Relaxed structures from a DFT study of C2H2 adsorbed on β-Si3N4(0001) with 6.0 NH2 and 6.0 NH per nm²

They can include metastable forms and reference structures, such as a clean host or a free molecule. Learned potentials proposed many of the starting structures, and made any amorphous part.

A slab (C2H47N69Si45), relaxed in r2SCAN+rVV10 with the first 60 atoms held:
163
Lattice="13.1581 0 0 -6.5791 11.3953 0 0 0 30" pbc="T T F"
H 10.907 0.976 5
H 6.859 1.361 5
H 1.971 1.461 5
H 4.328 4.775 5
H 0.28 5.159 5
H 8.55 5.26 5
H -2.251 8.573 5
H 6.859 8.957 5
H 1.971 9.058 5
H 4.546 1.866 5.36
H -0.657 2.727 5.36
H 9.268 3.005 5.359
H -2.033 5.664 5.36
H 5.922 6.525 5.36
H 2.689 6.803 5.359
H 4.546 9.463 5.36
H -0.657 10.323 5.36
H -3.89 10.602 5.359
N 8.772 0 6.197
Si 10.487 0.212 6.197
Si 7.731 1.379 6.197
Si 1.52 2.207 6.197
N -0.203 2.392 6.197
N 4.609 2.426 6.197
N 8.752 2.779 6.197
N 2.193 3.798 6.197
Si 3.908 4.011 6.197
Si 1.152 5.177 6.197
Si 8.099 6.006 6.197
N -1.97 6.225 6.197
N 6.376 6.191 6.197
N 2.173 6.577 6.197
N -4.386 7.597 6.197
Si -2.672 7.809 6.197
Si 7.731 8.975 6.197
Si 1.52 9.804 6.197
N -0.203 9.989 6.197
N 4.609 10.023 6.197
N -4.406 10.375 6.197
N 4.386 0 7.649
N 10.985 1.02 7.649
N 1.97 1.372 7.649
N 6.782 1.406 7.649
Si 5.059 1.591 7.649
Si -1.152 2.42 7.649
Si 9.251 3.586 7.649
N -2.193 3.799 7.649
N 4.406 4.818 7.649
N 0.203 5.205 7.649
N 8.549 5.171 7.649
Si -1.52 5.389 7.649
Si 5.427 6.218 7.649
Si 2.672 7.384 7.649
N 4.386 7.597 7.649
N -2.173 8.617 7.649
N 1.97 8.969 7.649
N 6.782 9.003 7.649
Si 5.059 9.188 7.649
Si -1.152 10.017 7.649
Si -3.908 11.183 7.649
N 8.772 0 9.132
Si 10.493 0.2 9.101
Si 7.738 1.39 9.102
Si 1.507 2.208 9.102
N -0.219 2.392 9.094
N 4.617 2.413 9.095
N 8.76 2.792 9.094
N 2.193 3.798 9.13
Si 3.914 3.999 9.102
Si 1.159 5.189 9.102
Si 8.084 6.007 9.102
N -1.962 6.211 9.095
N 6.359 6.191 9.095
N 2.181 6.591 9.095
N -4.386 7.597 9.131
Si -2.665 7.797 9.102
Si 7.738 8.987 9.102
Si 1.506 9.804 9.102
N -0.219 9.988 9.095
N 4.618 10.01 9.096
N -4.399 10.389 9.095
N 4.386 -0.001 10.649
N 10.99 1.004 10.556
N 1.953 1.375 10.556
N 6.793 1.417 10.556
Si 5.074 1.587 10.556
Si -1.162 2.409 10.556
Si 9.245 3.603 10.555
N 4.41 4.802 10.556
N 0.216 5.218 10.556
N 8.53 5.175 10.555
Si -1.503 5.386 10.557
Si 5.416 6.207 10.557
Si 2.667 7.4 10.558
N -2.168 8.6 10.556
N 1.953 8.974 10.557
N 6.795 9.016 10.557
Si 5.075 9.184 10.558
Si -1.163 10.005 10.556
Si -3.912 11.197 10.557
N -2.193 3.799 10.653
N 4.386 7.597 10.652
N -0.156 2.417 11.938
N 4.563 2.453 11.938
N 8.75 2.721 11.933
N 6.422 6.215 11.938
N -2.016 6.252 11.938
N 2.171 6.524 11.94
N -0.157 10.017 11.938
N 4.563 10.052 11.941
N -4.405 10.32 11.939
Si 10.474 0.228 12.015
Si 7.719 1.36 12.019
Si 1.54 2.208 12.018
Si 3.897 4.026 12.02
Si 1.143 5.161 12.021
Si 8.116 6.005 12.021
Si -2.681 7.824 12.02
Si 7.724 8.957 12.021
Si 1.537 9.805 12.021
N 8.772 0 12.186
N 2.193 3.798 12.181
N -4.385 7.595 12.184
H 4.148 1.821 12.622
H 9.5 2.684 12.619
H -0.481 3.114 12.608
H -2.435 5.619 12.618
H 2.927 6.48 12.623
H 6.081 6.887 12.624
H 4.142 9.418 12.621
H -3.649 10.276 12.621
H -0.5 10.69 12.623
N 10.931 1.132 13.43
N 6.723 1.294 13.429
N 2.099 1.376 13.427
N 4.335 4.927 13.428
N 0.138 5.075 13.42
N 8.68 5.167 13.418
N -2.241 8.725 13.429
N 6.723 8.884 13.428
N 2.098 8.974 13.429
H 11.927 1.285 13.531
H 1.791 0.424 13.56
H 6.055 2.04 13.563
H 8.351 4.227 13.579
H 5.314 5.128 13.57
H -0.545 5.8 13.579
H 1.785 8.023 13.563
H -1.26 8.922 13.562
H 6.055 9.628 13.567
H 10.543 0.743 14.281
H 7.22 1.084 14.283
H 2.037 1.91 14.282
H 3.892 4.615 14.28
H 0.589 4.796 14.279
H 8.723 5.699 14.275
H -2.667 8.39 14.282
H 7.213 8.658 14.281
H 2.028 9.509 14.283
H 10.912 3.321 14.625
C -2.173 3.889 15.528
C -2.09 4.513 16.549
H -2.017 5.066 17.454

A slab (C2H47N69Si45), relaxed in r2SCAN+rVV10 with the first 60 atoms held:
163
Lattice="13.1581 0 0 -6.5791 11.3953 0 0 0 30" pbc="T T F"
H 10.907 0.976 5
H 6.859 1.361 5
H 1.971 1.461 5
H 4.328 4.775 5
H 0.28 5.159 5
H 8.55 5.26 5
H -2.251 8.573 5
H 6.859 8.957 5
H 1.971 9.058 5
H 4.546 1.866 5.36
H -0.657 2.727 5.36
H 9.268 3.005 5.359
H -2.033 5.664 5.36
H 5.922 6.525 5.36
H 2.689 6.803 5.359
H 4.546 9.463 5.36
H -0.657 10.323 5.36
H -3.89 10.602 5.359
N 8.772 0 6.197
Si 10.487 0.212 6.197
Si 7.731 1.379 6.197
Si 1.52 2.207 6.197
N -0.203 2.392 6.197
N 4.609 2.426 6.197
N 8.752 2.779 6.197
N 2.193 3.798 6.197
Si 3.908 4.011 6.197
Si 1.152 5.177 6.197
Si 8.099 6.006 6.197
N -1.97 6.225 6.197
N 6.376 6.191 6.197
N 2.173 6.577 6.197
N -4.386 7.597 6.197
Si -2.672 7.809 6.197
Si 7.731 8.975 6.197
Si 1.52 9.804 6.197
N -0.203 9.989 6.197
N 4.609 10.023 6.197
N -4.406 10.375 6.197
N 4.386 0 7.649
N 10.985 1.02 7.649
N 1.97 1.372 7.649
N 6.782 1.406 7.649
Si 5.059 1.591 7.649
Si -1.152 2.42 7.649
Si 9.251 3.586 7.649
N -2.193 3.799 7.649
N 4.406 4.818 7.649
N 0.203 5.205 7.649
N 8.549 5.171 7.649
Si -1.52 5.389 7.649
Si 5.427 6.218 7.649
Si 2.672 7.384 7.649
N 4.386 7.597 7.649
N -2.173 8.617 7.649
N 1.97 8.969 7.649
N 6.782 9.003 7.649
Si 5.059 9.188 7.649
Si -1.152 10.017 7.649
Si -3.908 11.183 7.649
N 8.772 0 9.132
Si 10.493 0.201 9.102
Si 7.738 1.39 9.102
Si 1.506 2.208 9.102
N -0.219 2.392 9.095
N 4.617 2.413 9.096
N 8.76 2.792 9.095
N 2.193 3.798 9.131
Si 3.914 3.998 9.102
Si 1.158 5.188 9.102
Si 8.085 6.007 9.102
N -1.962 6.212 9.095
N 6.36 6.19 9.095
N 2.181 6.59 9.094
N -4.386 7.597 9.131
Si -2.665 7.798 9.102
Si 7.738 8.988 9.102
Si 1.506 9.805 9.101
N -0.219 9.988 9.096
N 4.617 10.01 9.095
N -4.398 10.389 9.095
N 10.989 1.005 10.555
N 1.953 1.377 10.556
N 6.795 1.418 10.557
Si 5.075 1.588 10.558
Si -1.163 2.409 10.556
Si 9.246 3.601 10.556
N -2.194 3.799 10.649
N 4.41 4.802 10.556
N 0.214 5.217 10.555
N 8.532 5.174 10.556
Si -1.506 5.386 10.556
Si 5.416 6.206 10.556
Si 2.667 7.399 10.555
N -2.169 8.6 10.557
N 1.954 8.973 10.555
N 6.795 9.017 10.555
Si 5.076 9.185 10.556
Si -1.163 10.005 10.559
Si -3.912 11.198 10.558
N 4.387 0 10.652
N 4.386 7.597 10.653
N -0.157 2.419 11.938
N 4.565 2.455 11.941
N 8.753 2.724 11.938
N 6.423 6.216 11.937
N -2.018 6.252 11.939
N 2.17 6.522 11.936
N -0.155 10.013 11.941
N 4.561 10.054 11.934
N -4.408 10.323 11.939
Si 10.477 0.231 12.019
Si 7.723 1.362 12.021
Si 1.538 2.208 12.02
Si 3.897 4.027 12.02
Si 1.141 5.158 12.018
Si 8.117 6.006 12.019
Si -2.684 7.825 12.02
Si 7.722 8.96 12.02
Si 1.54 9.806 12.016
N 8.773 -0.001 12.185
N 2.192 3.798 12.182
N 8.77 7.597 12.182
H 4.148 1.823 12.623
H 9.508 2.683 12.623
H -0.498 3.092 12.623
H -2.433 5.619 12.622
H 2.93 6.463 12.612
H 6.088 6.899 12.616
H 4.144 9.423 12.616
H -3.655 10.28 12.624
H -0.493 10.692 12.622
N 10.917 1.13 13.428
N 6.723 1.29 13.429
N 2.099 1.378 13.428
N 4.33 4.94 13.422
N 0.143 5.09 13.427
N 8.677 5.175 13.428
N -2.247 8.727 13.428
N 6.713 8.887 13.418
N 2.103 8.96 13.426
H 1.74 8.023 13.544
H 1.785 0.428 13.567
H 11.897 1.331 13.564
H 6.057 2.036 13.566
H 8.36 4.225 13.559
H 5.308 5.146 13.568
H -0.527 5.834 13.563
H -1.268 8.932 13.568
H 6.057 9.637 13.576
H 10.485 0.805 14.282
H 7.22 1.076 14.283
H 2.043 1.916 14.281
H 3.887 4.642 14.28
H 0.637 4.875 14.282
H 8.597 5.71 14.282
H -2.688 8.415 14.281
H 7.158 8.595 14.276
H 2.004 9.495 14.279
H 4.131 7.755 14.623
C 4.54 7.635 15.602
C 4.993 7.51 16.705
H 5.394 7.402 17.684

A slab (C2H47N69Si45), relaxed in r2SCAN+rVV10 with the first 60 atoms held:
163
Lattice="13.1581 0 0 -6.5791 11.3953 0 0 0 30" pbc="T T F"
H 10.907 0.976 5
H 6.859 1.361 5
H 1.971 1.461 5
H 4.328 4.775 5
H 0.28 5.159 5
H 8.55 5.26 5
H -2.251 8.573 5
H 6.859 8.957 5
H 1.971 9.058 5
H 4.546 1.866 5.36
H -0.657 2.727 5.36
H 9.268 3.005 5.359
H -2.033 5.664 5.36
H 5.922 6.525 5.36
H 2.689 6.803 5.359
H 4.546 9.463 5.36
H -0.657 10.323 5.36
H -3.89 10.602 5.359
N 8.772 0 6.197
Si 10.487 0.212 6.197
Si 7.731 1.379 6.197
Si 1.52 2.207 6.197
N -0.203 2.392 6.197
N 4.609 2.426 6.197
N 8.752 2.779 6.197
N 2.193 3.798 6.197
Si 3.908 4.011 6.197
Si 1.152 5.177 6.197
Si 8.099 6.006 6.197
N -1.97 6.225 6.197
N 6.376 6.191 6.197
N 2.173 6.577 6.197
N -4.386 7.597 6.197
Si -2.672 7.809 6.197
Si 7.731 8.975 6.197
Si 1.52 9.804 6.197
N -0.203 9.989 6.197
N 4.609 10.023 6.197
N -4.406 10.375 6.197
N 4.386 0 7.649
N 10.985 1.02 7.649
N 1.97 1.372 7.649
N 6.782 1.406 7.649
Si 5.059 1.591 7.649
Si -1.152 2.42 7.649
Si 9.251 3.586 7.649
N -2.193 3.799 7.649
N 4.406 4.818 7.649
N 0.203 5.205 7.649
N 8.549 5.171 7.649
Si -1.52 5.389 7.649
Si 5.427 6.218 7.649
Si 2.672 7.384 7.649
N 4.386 7.597 7.649
N -2.173 8.617 7.649
N 1.97 8.969 7.649
N 6.782 9.003 7.649
Si 5.059 9.188 7.649
Si -1.152 10.017 7.649
Si -3.908 11.183 7.649
N 8.772 0 9.131
Si 10.493 0.201 9.102
Si 7.738 1.39 9.102
Si 1.506 2.208 9.102
N -0.219 2.392 9.095
N 4.617 2.413 9.094
N 8.759 2.792 9.095
N 2.192 3.798 9.132
Si 3.914 3.999 9.103
Si 1.159 5.189 9.103
Si 8.085 6.007 9.102
N -1.962 6.212 9.095
N 6.36 6.19 9.095
N 2.181 6.59 9.095
N -4.386 7.597 9.132
Si -2.665 7.797 9.102
Si 7.737 8.987 9.102
Si 1.506 9.804 9.102
N -0.219 9.988 9.095
N 4.617 10.01 9.095
N -4.398 10.389 9.095
N 4.386 0 10.649
N 10.989 1.003 10.556
N 1.952 1.374 10.557
N 6.795 1.419 10.556
Si 5.075 1.587 10.555
Si -1.166 2.409 10.556
Si 9.245 3.602 10.557
N -2.194 3.8 10.648
N 4.41 4.802 10.557
N 0.215 5.219 10.557
N 8.531 5.176 10.557
Si -1.505 5.386 10.557
Si 5.416 6.207 10.556
Si 2.668 7.399 10.557
N 4.386 7.598 10.649
N -2.168 8.6 10.557
N 1.952 8.972 10.557
N 6.795 9.018 10.557
Si 5.075 9.185 10.557
Si -1.163 10.005 10.556
Si -3.911 11.197 10.556
N -0.16 2.424 11.938
N 4.556 2.452 11.933
N 8.751 2.725 11.938
N 6.422 6.221 11.937
N -2.018 6.251 11.94
N 2.177 6.522 11.939
N -0.158 10.017 11.939
N 4.561 10.05 11.938
N -4.402 10.321 11.939
Si 10.474 0.228 12.019
Si 7.722 1.363 12.02
Si 1.534 2.211 12.014
Si 3.896 4.027 12.021
Si 1.144 5.162 12.021
Si 8.116 6.008 12.02
Si -2.682 7.824 12.019
Si 7.723 8.96 12.02
Si 1.537 9.805 12.02
N 8.77 0 12.183
N 2.191 3.797 12.181
N -4.386 7.598 12.184
H 4.154 1.817 12.619
H 9.506 2.683 12.622
H -0.497 3.106 12.617
H -2.436 5.618 12.621
H 2.931 6.475 12.625
H 6.08 6.895 12.622
H 4.144 9.418 12.62
H -3.642 10.267 12.617
H -0.497 10.695 12.619
N 10.913 1.131 13.426
N 6.718 1.299 13.425
N 2.062 1.367 13.441
N 4.34 4.921 13.432
N 0.145 5.092 13.43
N 8.675 5.176 13.428
N -2.242 8.729 13.427
N 6.723 8.893 13.427
N 2.099 8.974 13.428
H 1.728 0.413 13.511
H 5.325 5.123 13.538
H 11.892 1.341 13.559
H 6.082 2.069 13.574
H 8.358 4.227 13.565
H -0.525 5.836 13.558
H 1.792 8.022 13.562
H -1.26 8.93 13.558
H 6.05 9.635 13.559
H 10.481 0.813 14.282
H 7.205 1.072 14.282
H 1.829 1.883 14.281
H 3.97 4.524 14.287
H 0.649 4.898 14.284
H 8.61 5.713 14.282
H -2.668 8.399 14.282
H 7.214 8.679 14.284
H 2.035 9.509 14.283
H 3.984 1.39 14.976
C 4.413 1.967 15.766
C 4.877 2.646 16.64
H 5.293 3.243 17.415

A slab (C2H47N69Si45), relaxed in r2SCAN+rVV10 with the first 60 atoms held:
163
Lattice="13.1581 0 0 -6.5791 11.3953 0 0 0 30" pbc="T T F"
H 10.907 0.976 5
H 6.859 1.361 5
H 1.971 1.461 5
H 4.328 4.775 5
H 0.28 5.159 5
H 8.55 5.26 5
H -2.251 8.573 5
H 6.859 8.957 5
H 1.971 9.058 5
H 4.546 1.866 5.36
H -0.657 2.727 5.36
H 9.268 3.005 5.359
H -2.033 5.664 5.36
H 5.922 6.525 5.36
H 2.689 6.803 5.359
H 4.546 9.463 5.36
H -0.657 10.323 5.36
H -3.89 10.602 5.359
N 8.772 0 6.197
Si 10.487 0.212 6.197
Si 7.731 1.379 6.197
Si 1.52 2.207 6.197
N -0.203 2.392 6.197
N 4.609 2.426 6.197
N 8.752 2.779 6.197
N 2.193 3.798 6.197
Si 3.908 4.011 6.197
Si 1.152 5.177 6.197
Si 8.099 6.006 6.197
N -1.97 6.225 6.197
N 6.376 6.191 6.197
N 2.173 6.577 6.197
N -4.386 7.597 6.197
Si -2.672 7.809 6.197
Si 7.731 8.975 6.197
Si 1.52 9.804 6.197
N -0.203 9.989 6.197
N 4.609 10.023 6.197
N -4.406 10.375 6.197
N 4.386 0 7.649
N 10.985 1.02 7.649
N 1.97 1.372 7.649
N 6.782 1.406 7.649
Si 5.059 1.591 7.649
Si -1.152 2.42 7.649
Si 9.251 3.586 7.649
N -2.193 3.799 7.649
N 4.406 4.818 7.649
N 0.203 5.205 7.649
N 8.549 5.171 7.649
Si -1.52 5.389 7.649
Si 5.427 6.218 7.649
Si 2.672 7.384 7.649
N 4.386 7.597 7.649
N -2.173 8.617 7.649
N 1.97 8.969 7.649
N 6.782 9.003 7.649
Si 5.059 9.188 7.649
Si -1.152 10.017 7.649
Si -3.908 11.183 7.649
N 8.772 0 9.131
Si 10.493 0.201 9.102
Si 7.738 1.39 9.102
Si 1.506 2.208 9.103
N -0.219 2.392 9.095
N 4.617 2.413 9.095
N 8.759 2.792 9.095
N 2.193 3.798 9.132
Si 3.914 3.999 9.102
Si 1.158 5.188 9.103
Si 8.085 6.006 9.102
N -1.962 6.211 9.095
N 6.36 6.19 9.094
N 2.181 6.59 9.094
N -4.386 7.597 9.131
Si -2.665 7.797 9.102
Si 7.738 8.987 9.102
Si 1.506 9.805 9.102
N -0.219 9.988 9.095
N 4.618 10.01 9.095
N -4.399 10.389 9.095
N 10.991 1.003 10.557
N 1.951 1.376 10.558
N 6.795 1.419 10.556
Si 5.075 1.585 10.556
Si -1.163 2.409 10.558
Si 9.246 3.601 10.557
N -2.194 3.799 10.649
N 4.413 4.802 10.556
N 0.216 5.218 10.558
N 8.53 5.174 10.557
Si -1.504 5.385 10.557
Si 5.417 6.209 10.555
Si 2.667 7.401 10.554
N 4.387 7.598 10.649
N -2.169 8.599 10.557
N 1.952 8.974 10.555
N 6.795 9.016 10.557
Si 5.075 9.185 10.556
Si -1.163 10.004 10.556
Si -3.913 11.198 10.557
N -2.194 11.394 10.649
N -0.157 2.424 11.94
N 4.56 2.449 11.938
N 8.752 2.724 11.938
N -2.018 6.25 11.938
N 6.421 6.22 11.939
N 2.178 6.519 11.932
N -0.157 10.014 11.938
N 4.562 10.049 11.939
N -4.405 10.322 11.94
Si 10.477 0.227 12.02
Si 7.723 1.361 12.019
Si 1.537 2.209 12.021
Si 3.897 4.022 12.013
Si 1.144 5.16 12.022
Si 8.117 6.007 12.02
Si -2.682 7.823 12.02
Si 7.723 8.959 12.02
Si 1.537 9.805 12.02
N 2.195 3.799 12.182
N -4.387 7.597 12.184
N 2.194 11.394 12.182
H 4.136 1.816 12.616
H 9.51 2.678 12.62
H -0.495 3.099 12.625
H -2.431 5.617 12.623
H 2.926 6.492 12.621
H 6.086 6.903 12.618
H 4.144 9.416 12.619
H -3.648 10.276 12.621
H -0.498 10.688 12.622
N 10.915 1.129 13.427
N 6.722 1.288 13.426
N 2.099 1.38 13.43
N 4.363 4.903 13.44
N 0.15 5.1 13.435
N 8.675 5.174 13.427
N -2.241 8.724 13.428
N 6.719 8.887 13.427
N 2.096 8.968 13.424
H 5.358 5.079 13.515
H -0.517 5.852 13.544
H 1.788 0.428 13.561
H 11.894 1.339 13.563
H 6.05 2.03 13.56
H 8.369 4.221 13.56
H 1.746 8.034 13.581
H -1.261 8.924 13.565
H 6.054 9.636 13.56
H 10.483 0.809 14.282
H 7.213 1.07 14.282
H 2.017 1.915 14.283
H 4.024 4.446 14.278
H 0.675 4.965 14.289
H 8.616 5.707 14.284
H -2.674 8.399 14.282
H 7.216 8.679 14.282
H 2.067 9.505 14.28
H 3.458 6.574 14.942
C 2.787 6.712 15.764
C 2.017 6.84 16.675
H 1.338 6.959 17.484
